Relaxed structures from a DFT study of these cases:
- a (001) superlattice of perovskite SrTiO3 and BaZrO3; 1 and 1 cation planes in turn, stress-free
- perovskite BaZrO3; stress-free

They can include metastable forms, forms that only their symmetry keeps from distorting, and reference structures, such as a clean host or a free molecule. Many lattices were held, and may come from another functional. Learned potentials proposed many of the starting structures, and made any amorphous part.

A crystal, started in the perovskite structure (BaSrTiZrO6), loosely relaxed in PBEsol with the lattice free:
{"group": "Pba2", "cell": {"a": 8.095, "b": 8.095, "c": 8.083}, "sites": [["Ba", "2a", 0, 0, 0.4842], ["Ba", "2b", 0, 0.5, 0.485], ["O", "4c", 0.003, 0.303, 0.7582], ["O", "4c", 0.008, 0.2429, 0.2421], ["O", "4c", 0.197, 0.9981, 0.7585], ["O", "4c", 0.2421, 0.742, 0.0096], ["O", "4c", 0.2433, 0.4916, 0.2421], ["O", "4c", 0.2454, 0.7452, 0.4887], ["Sr", "2a", 0, 0, 0.0116], ["Sr", "2b", 0, 0.5, 0.0102], ["Ti", "4c", 0.2383, 0.2608, 0.2428], ["Zr", "4c", 0.2477, 0.748, 0.7508]]}

A crystal, started in the perovskite structure (BaSrTiZrO6), relaxed in PBEsol with the lattice free:
{"group": "Pc", "cell": {"a": 8.068, "b": 5.724, "c": 5.749, "beta": 90.2}, "sites": [["Ba", "2a", 0.5155, 0.2503, 0.5039], ["O", "2a", 0.2344, 0.4489, 0.2978], ["O", "2a", 0.2492, 0.051, 0.6963], ["O", "2a", 0.5116, 0.2591, 0.9907], ["O", "2a", 0.7524, 0.0123, 0.2447], ["O", "2a", 0.7641, 0.4994, 0.2323], ["O", "2a", 0.9906, 0.2324, 0.9809], ["Sr", "2a", 0.9901, 0.2474, 0.5172], ["Ti", "2a", 0.7577, 0.2501, 0.0255], ["Zr", "2a", 0.2495, 0.2497, 0.0001]]}

A crystal, started in the perovskite structure (BaSrTiZrO6), relaxed in r2SCAN+rVV10 with the lattice free:
{"group": "Pc", "cell": {"a": 8.091, "b": 5.741, "c": 5.766, "beta": 90.19}, "sites": [["Ba", "2a", 0.5149, 0.2503, 0.5038], ["O", "2a", 0.2367, 0.4516, 0.2951], ["O", "2a", 0.2466, 0.0483, 0.699], ["O", "2a", 0.5121, 0.2556, 0.9917], ["O", "2a", 0.7554, 0.0119, 0.2438], ["O", "2a", 0.7627, 0.498, 0.2333], ["O", "2a", 0.9903, 0.2389, 0.9828], ["Sr", "2a", 0.9896, 0.2493, 0.5145], ["Ti", "2a", 0.7577, 0.25, 0.0256], ["Zr", "2a", 0.2489, 0.2496, 0.9998]]}

A crystal, started in the perovskite structure (BaSrTiZrO6), relaxed in LDA with the lattice free:
{"group": "Pc", "cell": {"a": 8.022, "b": 5.66, "c": 5.678, "beta": 90.22}, "sites": [["Ba", "2a", 0.5165, 0.25, 0.5027], ["O", "2a", 0.2342, 0.4441, 0.3031], ["O", "2a", 0.2483, 0.0555, 0.6921], ["O", "2a", 0.512, 0.2583, 0.9916], ["O", "2a", 0.7532, 0.011, 0.2465], ["O", "2a", 0.7639, 0.4991, 0.7345], ["O", "2a", 0.9906, 0.2331, 0.9823], ["Sr", "2a", 0.9888, 0.2471, 0.5148], ["Ti", "2a", 0.758, 0.2502, 0.0218], ["Zr", "2a", 0.2495, 0.2499, 0.9999]]}
